Relaxed structures from a DFT study of the 180° domain wall on (21-30) in wurtzite Ga0.565Sc0.435N

They can include metastable forms and reference structures, such as a clean host or a free molecule. Learned potentials proposed many of the starting structures, and made any amorphous part.

The alloy with the wall at one place (Ga61N108Sc47), relaxed in r2SCAN+rVV10:
216
Lattice="10.3312 0 -0.0069 0 8.8452 0.0008 -0.0199 3.1585 29.6688" pbc="T T T"
N 7.783 0.33 0.242
Ga 9.86 0.308 0.306
N 2.864 0.198 0.38
Sc 4.95 0.18 0.379
N 0.214 2.064 0.7
Ga 7.271 2.169 0.738
Sc 2.362 2.095 0.774
N 5.239 2.171 0.876
N 7.914 5.76 1.406
Ga 9.904 5.913 1.443
Ga 4.737 5.938 1.571
N 2.764 5.96 1.562
N 10.276 7.837 1.717
Sc 2.117 7.85 1.819
Sc 7.487 7.762 1.822
N 5.388 7.723 1.954
N 7.824 2.741 2.529
Sc 9.925 2.802 2.53
N 2.788 2.7 2.724
Ga 4.736 2.737 2.664
Ga 7.26 4.625 2.861
N 0.187 4.762 2.856
N 5.276 4.623 2.959
Sc 2.255 4.669 3.008
Ga 4.736 8.464 3.641
Sc 9.938 8.519 3.724
N 2.755 8.557 3.659
N 7.877 8.508 3.753
Ga 7.288 1.512 4.006
Ga 2.186 1.503 4.121
N 5.334 1.485 4.059
N 0.239 1.594 4.117
N 7.835 5.353 4.611
Ga 4.73 5.295 4.743
Sc 9.931 5.336 4.75
N 2.771 5.349 4.863
N 5.281 7.154 5.014
Ga 7.265 7.179 5.05
N 0.196 7.263 5.239
Sc 2.279 7.301 5.231
N 7.972 2.181 5.703
Ga 4.737 2.09 5.845
Ga 9.922 2.149 5.845
N 2.785 1.968 5.917
N 0.164 3.959 6.22
N 5.174 4.024 6.202
Sc 7.293 4.075 6.191
Sc 2.283 3.947 6.28
N 7.835 7.66 6.9
Sc 4.919 7.859 6.946
Ga 9.863 7.818 6.956
N 2.862 7.978 7.093
N 5.48 0.981 7.247
Sc 7.532 0.883 7.268
N 0.058 0.882 7.353
Ga 2.099 0.879 7.4
Ga 4.715 4.636 8.064
N 7.894 4.687 8.13
Sc 9.977 4.667 8.084
N 2.744 4.572 8.189
N 0.216 6.654 8.334
Ga 7.273 6.518 8.42
N 5.281 6.468 8.457
Sc 2.296 6.59 8.493
Sc 4.794 1.561 9.123
N 2.688 1.508 9.191
Ga 9.913 1.534 9.198
N 7.941 1.577 9.203
Ga 7.338 3.413 9.511
N 5.397 3.493 9.458
N 0.19 3.329 9.578
Ga 2.14 3.366 9.589
N 7.804 7.312 10.148
Sc 9.929 7.262 10.179
N 2.713 7.245 10.419
Sc 4.835 7.242 10.385
Ga 2.154 9.114 10.644
N 0.202 9.19 10.62
Ga 7.322 9.195 10.596
N 5.379 9.223 10.73
N 7.871 3.928 11.322
Ga 9.873 3.942 11.299
N 2.787 4.111 11.285
Sc 4.856 4.058 11.382
N 0.126 5.8 11.59
Ga 2.13 5.899 11.705
Sc 7.437 5.934 11.713
N 5.367 5.98 11.931
N 7.949 9.796 12.328
Ga 9.895 9.797 12.348
N 2.803 9.611 12.419
Ga 4.744 9.67 12.527
N 0.219 2.738 12.646
Ga 7.283 2.721 12.768
Sc 2.274 2.759 12.774
N 5.291 2.68 12.937
N 8.054 6.567 13.54
Sc 10.1 6.572 13.496
N 2.619 6.533 13.581
Ga 4.665 6.571 13.66
Ga 2.124 8.458 13.806
N 0.102 8.611 13.817
N 5.283 8.415 13.919
Sc 7.443 8.469 13.867
N 7.857 3.341 14.512
Sc 9.944 3.303 14.525
N 2.78 3.506 14.653
Ga 4.821 3.467 14.669
N 0.088 5.223 14.993
Ga 2.119 5.259 15.04
N 5.324 5.315 15.041
Sc 7.459 5.299 15.026
N 2.206 9.089 15.636
Ga 0.197 9.147 15.723
Ga 5.419 9.033 15.768
N 7.389 8.956 15.867
N 9.893 2.049 16.143
Sc 2.881 2.122 16.174
N 5.05 2.136 16.176
Sc 7.731 2.096 16.201
N 2.175 5.812 16.907
Sc 0.052 5.917 16.91
Ga 5.453 5.949 16.918
N 7.488 5.966 17.071
Sc 2.748 7.773 17.134
N 4.819 7.773 17.1
N 10.008 7.935 17.153
Ga 8.019 7.862 17.302
Sc 0.161 2.788 17.973
N 2.267 2.818 18.023
Ga 5.43 2.871 18.024
N 7.377 2.863 18.133
Ga 2.845 4.667 18.331
N 4.823 4.711 18.303
Ga 7.955 4.681 18.484
N 9.884 4.682 18.455
Sc 5.277 8.541 18.995
N 7.385 8.574 19.03
Sc 0.241 8.519 19.09
N 2.404 8.55 19.084
N 9.858 10.38 19.438
Ga 2.859 10.471 19.442
N 4.816 10.554 19.45
Ga 7.926 10.409 19.484
N 2.319 5.348 20.108
Ga 5.395 5.26 20.134
N 7.348 5.215 20.253
Sc 0.214 5.322 20.277
N 4.884 7.113 20.461
Ga 2.888 7.19 20.461
Sc 7.864 7.233 20.569
N 9.931 7.256 20.579
N 2.17 2.294 21.115
Ga 5.421 11.082 21.232
Sc 0.094 11.031 21.278
N 7.412 10.986 21.337
Ga 2.841 4.07 21.534
N 4.807 4.084 21.587
Ga 7.925 4.042 21.703
N 9.843 4.08 21.778
N 2.25 7.795 22.214
Ga 0.244 7.802 22.324
Sc 5.295 7.843 22.366
N 7.373 7.888 22.504
Sc 2.69 9.813 22.618
N 4.763 9.834 22.561
N 10.003 9.611 22.733
Ga 8.024 9.706 22.756
N 2.148 4.562 23.295
Ga 5.376 4.712 23.38
Ga 0.206 4.698 23.457
N 7.337 4.714 23.47
N 9.978 6.556 23.702
Sc 2.702 6.494 23.781
Ga 7.997 6.571 23.805
N 4.792 6.508 23.861
Sc 5.43 10.401 24.432
N 2.153 10.474 24.518
N 7.584 10.422 24.566
Sc 0.054 10.456 24.604
N 4.728 3.471 24.712
Ga 2.774 3.453 24.768
Ga 7.994 3.522 24.903
N 9.921 3.635 24.952
N 2.088 7.169 25.627
Ga 5.457 7.197 25.573
Sc 0.043 7.161 25.681
N 7.488 7.188 25.659
N 4.846 9.024 25.876
Sc 2.735 9.092 25.939
Ga 8.004 9.113 26.032
N 9.958 9.135 26.13
N 2.203 4.184 26.51
Sc 5.311 4.123 26.59
Ga 0.238 4.108 26.72
N 7.408 4.062 26.695
Ga 2.805 5.987 26.969
N 4.753 6.067 26.977
N 9.913 5.849 27.245
Ga 7.97 5.899 27.159
Sc 5.384 9.73 27.784
N 7.488 9.739 27.834
N 2.157 9.765 27.783
Ga 0.206 9.745 27.87
N 4.754 11.654 28.036
Ga 7.99 11.643 28.057
N 10.028 11.637 28.131
Sc 2.658 11.709 28.076
N 2.318 6.511 28.78
Ga 0.287 6.525 28.897
Sc 5.219 6.637 28.92
N 7.354 6.59 28.875
Ga 8.008 8.382 29.203
N 10.07 8.409 29.252
Sc 2.66 8.498 29.283
N 4.776 8.57 29.366

The alloy with the wall at one place (Ga61N108Sc47), relaxed in r2SCAN+rVV10:
216
Lattice="10.3312 0 0.0026 0 8.8452 -0.0059 0.0075 3.1359 29.6694" pbc="T T T"
N 2.826 0.243 0.219
Ga 4.787 0.269 0.346
Ga 9.896 0.251 0.359
N 7.892 0.147 0.52
N 0.12 2.051 0.749
Sc 2.275 2.16 0.74
N 5.231 2.151 0.798
Sc 7.384 2.086 0.861
N 2.835 5.822 1.476
Ga 4.821 5.913 1.528
Sc 9.921 6.006 1.55
N 7.825 5.992 1.733
N 5.279 7.819 1.74
N 0.262 7.932 1.723
Sc 2.319 7.826 1.765
Ga 7.274 7.838 1.918
Sc 9.993 2.827 2.618
Ga 4.74 2.856 2.606
N 2.78 2.829 2.666
N 7.913 2.878 2.718
N 0.313 4.728 2.972
Ga 2.234 4.683 2.952
N 5.334 4.692 2.965
Ga 7.307 4.691 3.084
Sc 9.996 8.562 3.628
N 2.723 8.533 3.728
Sc 4.848 8.532 3.681
N 7.844 8.626 3.654
N 5.362 1.696 4.03
N 0.279 1.588 4.109
Ga 2.219 1.581 4.059
Ga 7.31 1.636 4.102
Ga 4.722 5.308 4.749
N 7.993 5.184 4.846
N 2.724 5.367 4.76
Sc 10.075 5.282 4.872
N 5.422 7.085 5.035
Sc 7.482 7.181 5.138
Ga 2.143 7.255 5.122
N 0.109 7.297 5.227
N 2.806 2.276 5.763
Ga 4.763 2.279 5.788
N 7.856 2.163 5.933
Sc 9.943 2.141 5.961
Ga 2.212 4.06 6.212
N 5.358 4.108 6.178
Ga 7.319 4.044 6.264
N 0.277 4.035 6.423
N 2.833 7.794 6.841
Sc 4.895 7.789 6.899
Ga 9.87 7.841 7.039
N 5.304 0.968 7.132
N 7.847 7.878 7.103
Sc 2.278 0.904 7.257
Ga 7.281 0.922 7.33
N 0.193 9.627 7.402
N 2.843 4.556 7.966
Ga 4.78 4.664 7.971
N 7.949 4.702 8.047
Ga 9.911 4.722 8.097
Sc 2.24 6.499 8.338
N 0.155 6.559 8.357
N 5.335 6.48 8.466
Ga 7.306 6.547 8.482
N 2.763 1.632 9.13
Sc 4.876 1.573 9.065
N 7.784 1.534 9.163
Sc 9.92 1.558 9.228
N 5.451 3.511 9.341
Ga 2.147 3.471 9.436
Ga 7.36 3.467 9.467
N 0.176 3.561 9.554
Ga 4.735 7.144 10.215
N 7.902 7.197 10.247
N 2.748 7.109 10.257
Sc 9.979 7.178 10.28
N 5.327 8.97 10.494
Ga 7.287 9.041 10.565
Sc 2.268 9.101 10.602
N 0.169 9.131 10.743
N 2.745 4.123 11.162
Sc 4.808 4.142 11.185
N 7.918 4.066 11.294
Ga 9.903 4.045 11.369
N 5.431 6.041 11.627
Ga 2.162 5.891 11.687
Ga 7.344 5.954 11.663
N 0.191 5.843 11.8
N 2.885 9.725 12.427
Sc 4.931 9.697 12.424
N 7.797 9.72 12.416
Ga 9.818 9.721 12.473
N 0.079 2.723 12.73
Sc 2.225 2.782 12.667
N 5.317 2.846 12.683
Ga 7.324 2.822 12.7
N 2.812 6.474 13.413
N 7.865 6.559 13.486
Ga 9.903 6.566 13.483
Sc 4.912 6.549 13.563
N 0.067 8.428 13.831
Sc 2.221 8.399 13.827
Ga 7.334 8.406 13.873
N 5.309 8.486 14.045
N 2.288 3.325 14.632
Ga 0.224 3.357 14.574
N 7.441 3.464 14.555
Sc 5.339 3.404 14.675
N 10.052 5.216 14.922
Ga 8.016 5.244 14.988
Sc 2.672 5.26 15.092
N 4.782 5.294 15.221
N 7.46 8.947 15.728
Ga 0.214 9.089 15.69
N 2.209 8.995 15.794
Ga 5.478 9.005 15.899
N 10.018 2.11 15.965
Sc 2.837 2.065 16.145
Sc 7.92 2.091 16.052
N 4.991 2.028 16.222
N 7.504 5.865 16.826
Sc 0.101 5.908 16.875
Ga 5.488 5.874 16.911
N 2.151 5.838 17.025
Ga 8.034 7.789 17.139
N 9.978 7.911 17.104
N 4.947 7.729 17.287
Sc 2.824 7.75 17.297
Sc 0.153 2.775 17.945
Ga 5.489 2.733 17.988
N 2.215 2.832 17.962
N 7.494 2.765 18.023
N 4.843 4.614 18.321
Ga 8.006 4.633 18.342
Ga 2.846 4.615 18.367
N 9.931 4.679 18.466
N 7.529 8.516 18.905
Ga 5.535 8.46 18.992
Sc 0.108 8.399 19.084
N 2.187 8.398 19.152
N 4.857 10.265 19.29
Ga 8.065 10.345 19.432
Sc 2.752 10.356 19.434
N 10.045 10.39 19.556
Ga 5.434 5.242 20.087
N 7.354 5.184 20.053
Ga 0.281 5.23 20.2
N 2.248 5.173 20.163
N 9.879 7.008 20.513
N 5.11 7.201 20.498
Sc 7.786 7.153 20.503
Sc 2.925 7.108 20.564
N 7.454 10.82 21.218
Sc 5.375 10.911 21.188
Ga 0.312 11.037 21.3
N 2.288 11.057 21.34
N 4.812 4.066 21.51
Ga 2.836 4.039 21.638
Sc 8.023 3.965 21.594
N 10.104 4.032 21.692
Sc 0.104 7.729 22.355
N 2.176 7.676 22.387
Ga 5.511 7.834 22.382
N 7.503 7.835 22.515
N 4.819 9.618 22.701
Ga 8.066 9.725 22.71
N 10.062 9.771 22.666
Sc 2.747 9.637 22.774
Sc 5.331 4.704 23.421
N 7.411 4.691 23.441
Ga 0.308 4.648 23.49
N 2.306 4.643 23.493
N 4.774 6.654 23.724
Ga 2.828 6.547 23.798
N 9.985 6.435 23.91
Ga 8.028 6.486 23.878
N 7.493 10.442 24.453
Sc 0.22 10.364 24.586
Sc 5.362 10.372 24.573
N 2.342 10.357 24.68
Ga 8.02 3.467 24.848
N 9.978 3.482 24.915
Ga 2.841 3.387 24.957
N 4.778 3.474 25.012
N 7.378 7.05 25.617
Ga 0.303 7.128 25.599
N 2.308 7.229 25.572
Sc 5.31 7.109 25.684
Sc 7.958 9.009 25.948
N 10.026 8.937 26.007
Ga 2.87 9.074 26.065
N 4.857 9.079 26.131
N 7.38 4.08 26.578
N 2.197 3.869 26.724
Ga 0.239 3.99 26.704
Ga 5.443 4.034 26.74
N 10.045 5.849 26.96
Ga 8.049 5.851 26.979
Sc 2.694 5.863 27.133
N 4.776 5.798 27.248
N 7.38 9.688 27.789
Sc 0.227 9.704 27.882
N 2.371 9.663 27.886
Ga 5.435 9.696 27.863
Ga 2.919 11.527 28.083
N 9.939 11.679 28.131
N 4.977 11.579 28.158
Sc 7.832 11.639 28.165
N 7.526 6.388 28.809
Ga 5.464 6.459 28.906
Sc 10.317 6.556 28.897
N 2.129 6.694 28.92
Ga 2.926 8.387 29.27
N 5.032 8.365 29.308
N 9.775 8.477 29.308
Sc 7.68 8.424 29.363

The alloy with the wall at one place (Ga61N108Sc47), relaxed in r2SCAN+rVV10:
216
Lattice="10.3312 0 0 0 8.8452 0 0.0151 3.1161 29.6715" pbc="T T T"
N 2.825 0.244 0.219
Ga 4.786 0.271 0.347
Ga 9.893 0.251 0.356
N 7.89 0.147 0.52
N 0.118 2.052 0.748
Sc 2.272 2.16 0.741
N 5.231 2.152 0.8
Sc 7.384 2.086 0.862
N 2.833 5.823 1.476
Ga 4.819 5.914 1.53
Sc 9.919 6.006 1.548
N 7.823 5.992 1.735
N 5.276 7.82 1.742
N 0.26 7.933 1.723
Sc 2.317 7.827 1.765
Ga 7.271 7.838 1.92
Sc 9.991 2.827 2.615
Ga 4.737 2.856 2.608
N 2.778 2.828 2.666
N 7.911 2.877 2.719
N 0.31 4.728 2.973
Ga 2.232 4.683 2.953
N 5.331 4.692 2.967
Ga 7.305 4.691 3.085
Sc 9.994 8.561 3.625
N 2.72 8.532 3.728
Sc 4.845 8.531 3.684
N 7.842 8.625 3.656
N 5.359 1.695 4.032
N 0.277 1.587 4.108
Ga 2.217 1.582 4.059
Ga 7.307 1.635 4.104
N 7.989 5.183 4.848
Ga 4.72 5.307 4.752
N 2.721 5.366 4.761
Sc 10.071 5.28 4.87
N 5.42 7.085 5.039
Sc 7.48 7.18 5.139
Ga 2.141 7.253 5.12
N 0.106 7.295 5.227
N 2.804 2.276 5.764
Ga 4.761 2.278 5.791
N 7.852 2.162 5.935
Sc 9.94 2.141 5.956
Ga 2.21 4.059 6.213
N 5.354 4.108 6.182
Ga 7.316 4.043 6.266
N 0.275 4.034 6.424
N 2.833 7.79 6.838
Sc 4.895 7.787 6.904
Ga 9.865 7.837 7.035
N 5.301 0.968 7.137
N 7.843 7.875 7.107
Sc 2.276 0.9 7.254
Ga 7.278 0.921 7.333
N 0.191 0.778 7.401
N 2.839 4.556 7.968
Ga 4.776 4.664 7.977
N 7.948 4.699 8.051
Ga 9.91 4.719 8.097
Sc 2.232 6.5 8.332
N 0.146 6.56 8.36
N 5.334 6.478 8.473
Ga 7.301 6.542 8.483
N 2.756 1.626 9.127
Sc 4.867 1.574 9.071
N 7.791 1.531 9.164
Sc 9.928 1.556 9.216
N 5.448 3.511 9.347
Ga 2.15 3.462 9.434
Ga 7.357 3.461 9.466
N 0.177 3.553 9.553
N 2.761 7.111 10.244
Ga 4.739 7.147 10.222
N 7.878 7.192 10.258
Sc 9.954 7.184 10.279
N 5.329 8.974 10.496
Ga 7.288 9.045 10.571
Sc 2.282 9.099 10.616
N 0.183 9.132 10.74
N 2.768 4.116 11.157
Sc 4.829 4.143 11.203
N 7.902 4.062 11.299
Ga 9.889 4.045 11.362
Ga 2.158 5.875 11.609
N 0.161 5.832 11.739
Ga 7.339 5.951 11.671
N 5.374 6.057 11.662
Sc 5.007 9.683 12.445
N 7.798 9.72 12.415
N 2.919 9.755 12.405
Ga 9.868 9.764 12.429
N 0.106 2.742 12.733
Sc 2.259 2.793 12.681
N 5.329 2.84 12.7
Ga 7.339 2.813 12.715
Ga 0.264 6.519 13.543
N 2.294 6.476 13.458
N 7.52 6.534 13.554
Sc 5.379 6.576 13.665
Sc 2.699 8.441 13.942
Ga 8.031 8.355 13.925
N 10.052 8.413 13.892
N 4.792 8.467 14.123
Ga 0.243 3.35 14.591
N 7.461 3.471 14.56
N 2.307 3.333 14.657
Sc 5.361 3.411 14.681
N 10.061 5.219 14.907
Ga 8.075 5.268 14.936
Sc 2.724 5.276 15.091
N 4.799 5.308 15.202
N 7.417 8.916 15.672
Ga 0.227 9.102 15.692
N 2.16 9.04 15.836
Ga 5.466 8.982 15.84
N 9.987 2.114 15.961
Sc 7.889 2.083 16.053
N 5.032 2.026 16.221
Sc 2.868 2.088 16.173
N 7.519 5.863 16.815
Sc 0.104 5.913 16.875
Ga 5.502 5.878 16.915
N 2.16 5.847 17.016
Ga 8.019 7.79 17.131
N 9.964 7.915 17.099
N 4.949 7.731 17.284
Sc 2.821 7.763 17.308
Sc 0.144 2.777 17.941
Ga 5.502 2.734 17.992
N 2.209 2.845 17.972
N 7.502 2.771 18.027
N 4.847 4.616 18.314
Ga 8.011 4.643 18.334
Ga 2.847 4.626 18.367
N 9.938 4.685 18.461
N 7.527 8.525 18.897
Ga 5.532 8.466 18.984
Sc 0.101 8.402 19.082
N 2.183 8.398 19.158
N 4.85 10.269 19.288
Ga 8.068 10.35 19.435
Sc 2.744 10.361 19.439
N 10.048 10.393 19.555
N 7.356 5.188 20.049
Ga 5.437 5.247 20.084
Ga 0.283 5.235 20.2
N 2.251 5.181 20.164
N 9.875 7.011 20.509
N 5.115 7.206 20.496
Sc 7.781 7.159 20.499
Sc 2.929 7.113 20.569
N 7.453 10.823 21.218
Sc 5.373 10.914 21.187
Ga 0.312 11.042 21.302
N 2.288 11.062 21.343
N 4.814 4.07 21.506
Ga 2.838 4.044 21.638
Sc 8.022 3.97 21.592
N 10.104 4.037 21.688
Sc 0.103 7.733 22.354
N 2.175 7.679 22.39
Ga 5.513 7.838 22.382
N 7.504 7.838 22.513
N 4.82 9.621 22.701
Ga 8.066 9.729 22.71
N 10.062 9.775 22.664
Sc 2.747 9.64 22.776
Sc 5.332 4.706 23.419
N 7.412 4.694 23.439
N 2.307 4.646 23.493
Ga 0.308 4.651 23.49
N 4.775 6.656 23.723
Ga 2.828 6.55 23.799
N 9.985 6.438 23.906
Ga 8.028 6.489 23.877
N 7.494 10.444 24.453
Sc 0.219 10.366 24.587
Sc 5.363 10.374 24.573
N 2.342 10.359 24.681
Ga 8.021 3.47 24.847
N 9.979 3.485 24.911
Ga 2.841 3.39 24.958
N 4.778 3.477 25.011
Ga 0.304 7.13 25.599
N 7.378 7.051 25.616
N 2.309 7.231 25.573
Sc 5.31 7.112 25.684
Sc 7.959 9.011 25.948
N 10.026 8.939 26.004
Ga 2.87 9.076 26.066
N 4.857 9.081 26.132
N 7.38 4.082 26.577
N 2.197 3.871 26.725
Ga 0.239 3.991 26.704
Ga 5.443 4.036 26.74
Ga 8.049 5.852 26.978
N 10.045 5.85 26.956
Sc 2.695 5.865 27.134
N 4.777 5.8 27.248
N 7.379 9.69 27.789
Sc 0.226 9.706 27.883
N 2.371 9.665 27.887
Ga 5.435 9.697 27.864
Ga 2.919 11.529 28.083
N 9.938 11.681 28.128
N 4.977 11.581 28.158
Sc 7.831 11.64 28.164
N 7.526 6.389 28.81
Ga 5.465 6.461 28.906
Sc 10.316 6.557 28.894
N 2.128 6.695 28.92
Ga 2.926 8.388 29.27
N 5.031 8.367 29.309
N 9.774 8.479 29.306
Sc 7.679 8.425 29.363

The alloy with the wall at one place (Ga61N108Sc47), relaxed in r2SCAN+rVV10:
216
Lattice="10.3312 0 0 0 8.8452 0 0.0151 3.1161 29.6715" pbc="T T T"
N 2.825 0.244 0.222
Ga 4.786 0.271 0.35
Ga 9.895 0.252 0.36
N 7.892 0.148 0.522
Sc 2.275 2.162 0.743
N 0.12 2.053 0.751
N 5.23 2.153 0.801
Sc 7.383 2.087 0.863
N 2.833 5.823 1.481
Ga 4.818 5.914 1.533
Sc 9.92 6.006 1.551
N 7.824 5.993 1.736
N 5.276 7.821 1.744
N 0.262 7.933 1.727
Sc 2.318 7.828 1.77
Ga 7.272 7.839 1.922
Sc 9.992 2.827 2.619
Ga 4.738 2.857 2.61
N 2.778 2.828 2.669
N 7.912 2.877 2.719
N 0.311 4.728 2.976
Ga 2.233 4.683 2.959
N 5.332 4.692 2.969
Ga 7.306 4.691 3.086
Sc 9.996 8.561 3.631
N 2.721 8.532 3.735
Sc 4.846 8.531 3.687
N 7.844 8.625 3.658
N 5.361 1.696 4.033
N 0.278 1.587 4.113
Ga 2.217 1.582 4.065
Ga 7.309 1.635 4.104
N 7.991 5.182 4.847
Ga 4.72 5.307 4.755
N 2.721 5.365 4.77
Sc 10.074 5.281 4.874
N 5.42 7.084 5.04
Sc 7.48 7.179 5.141
Ga 2.141 7.253 5.131
N 0.108 7.295 5.233
N 2.805 2.277 5.769
Ga 4.761 2.278 5.792
N 7.855 2.162 5.934
Sc 9.942 2.14 5.962
Ga 2.21 4.059 6.227
N 5.355 4.107 6.185
Ga 7.317 4.043 6.265
N 0.276 4.034 6.428
N 2.829 7.789 6.851
Sc 4.891 7.786 6.905
Ga 9.87 7.837 7.043
N 5.303 0.965 7.132
N 7.846 7.874 7.106
Sc 2.278 0.902 7.262
Ga 7.279 0.919 7.327
N 0.191 0.78 7.412
N 2.839 4.552 7.987
Ga 4.775 4.663 7.979
N 7.948 4.701 8.044
Ga 9.912 4.718 8.101
Sc 2.238 6.496 8.353
N 0.153 6.556 8.367
N 5.331 6.479 8.475
Ga 7.305 6.543 8.483
N 2.777 1.627 9.129
Sc 4.887 1.57 9.068
N 7.769 1.531 9.162
Sc 9.908 1.554 9.225
N 5.441 3.517 9.354
Ga 2.153 3.456 9.462
Ga 7.353 3.471 9.463
N 0.184 3.549 9.554
Ga 4.732 7.135 10.226
N 7.896 7.194 10.247
N 2.743 7.097 10.282
Sc 9.975 7.179 10.288
N 5.316 8.963 10.503
Ga 7.278 9.034 10.565
Sc 2.27 9.108 10.605
N 0.175 9.134 10.739
N 2.72 4.081 11.22
Sc 4.794 4.129 11.204
N 7.934 4.071 11.268
Ga 9.913 4.042 11.355
N 5.426 6.033 11.646
Ga 2.143 5.875 11.698
Ga 7.344 5.945 11.658
N 0.176 5.843 11.805
N 2.861 9.744 12.433
Sc 4.914 9.707 12.422
N 7.812 9.706 12.399
Ga 9.821 9.703 12.466
N 5.411 2.835 12.655
Ga 7.347 2.81 12.661
N 0.044 2.725 12.774
Sc 2.194 2.783 12.779
N 2.784 6.464 13.446
Ga 9.881 6.518 13.531
N 7.887 6.553 13.484
Sc 4.844 6.562 13.558
N 0.047 8.414 13.836
Sc 2.185 8.401 13.824
Ga 7.341 8.408 13.851
N 5.311 8.493 14.029
Ga 9.785 3.401 14.497
N 7.738 3.477 14.481
N 2.98 3.336 14.596
Sc 5.098 3.392 14.62
N 0.087 5.195 14.875
Sc 2.234 5.183 14.982
Ga 7.369 5.344 14.953
N 5.382 5.36 15.148
N 7.464 8.916 15.718
Ga 0.19 9.131 15.676
N 2.199 9.029 15.775
Ga 5.493 8.97 15.891
N 9.926 2.113 15.964
Sc 7.787 2.078 16.091
Sc 2.936 2.049 16.164
N 5.126 2.022 16.233
N 7.591 5.893 16.881
Sc 10.335 5.902 16.855
N 2.134 5.814 16.961
Ga 5.527 5.908 16.984
N 10.012 7.932 17.099
Ga 8.068 7.813 17.153
Sc 2.777 7.731 17.257
N 4.918 7.732 17.292
Sc 0.151 2.766 17.908
N 2.222 2.833 17.937
Ga 5.503 2.748 18.016
N 7.493 2.784 18.064
Ga 2.827 4.627 18.33
N 4.837 4.626 18.314
Ga 8.033 4.634 18.373
N 9.954 4.663 18.472
N 7.522 8.536 18.904
Ga 5.523 8.475 18.992
Sc 0.12 8.403 19.084
N 2.194 8.394 19.132
N 4.843 10.275 19.294
Sc 2.737 10.362 19.426
Ga 8.079 10.353 19.448
N 10.059 10.394 19.548
N 2.256 5.178 20.147
N 7.352 5.195 20.069
Ga 5.432 5.251 20.093
Ga 0.292 5.231 20.199
N 9.878 7.009 20.506
N 5.112 7.211 20.496
Sc 7.786 7.166 20.503
Sc 2.927 7.113 20.552
N 7.454 10.825 21.228
Sc 5.372 10.916 21.192
Ga 0.314 11.043 21.298
N 2.291 11.061 21.337
N 4.813 4.072 21.508
Ga 2.837 4.045 21.629
Sc 8.026 3.972 21.603
N 10.108 4.037 21.69
Sc 0.106 7.731 22.352
N 2.178 7.679 22.38
Ga 5.512 7.84 22.383
N 7.505 7.839 22.516
N 4.82 9.623 22.704
Ga 8.068 9.729 22.715
N 10.065 9.774 22.662
Sc 2.746 9.64 22.773
Sc 5.33 4.708 23.422
N 7.411 4.694 23.447
N 2.309 4.647 23.489
Ga 0.311 4.651 23.491
N 4.776 6.658 23.724
Ga 2.828 6.552 23.794
N 9.986 6.439 23.907
Ga 8.029 6.49 23.88
N 7.495 10.445 24.457
Sc 0.22 10.366 24.586
Sc 5.363 10.375 24.577
N 2.342 10.36 24.68
Ga 8.021 3.47 24.852
N 9.98 3.485 24.913
Ga 2.841 3.391 24.957
N 4.778 3.478 25.014
Ga 0.305 7.131 25.599
N 7.378 7.053 25.618
N 2.31 7.232 25.57
Sc 5.31 7.113 25.685
N 10.027 8.94 26.005
Sc 7.96 9.011 25.952
Ga 2.87 9.077 26.066
N 4.857 9.082 26.134
N 7.38 4.083 26.581
N 2.198 3.872 26.725
Ga 0.24 3.992 26.706
Ga 5.443 4.036 26.743
Ga 8.049 5.854 26.981
N 10.046 5.851 26.958
Sc 2.694 5.867 27.134
N 4.777 5.801 27.249
N 7.379 9.691 27.792
Sc 0.227 9.707 27.885
N 2.371 9.665 27.888
Ga 5.435 9.698 27.867
Ga 2.919 11.53 28.085
N 9.939 11.682 28.13
N 4.976 11.582 28.16
Sc 7.832 11.641 28.167
N 7.526 6.39 28.812
Ga 5.465 6.462 28.908
Sc 10.317 6.558 28.896
N 2.129 6.696 28.921
Ga 2.925 8.389 29.273
N 5.03 8.367 29.311
N 9.775 8.479 29.308
Sc 7.681 8.426 29.366
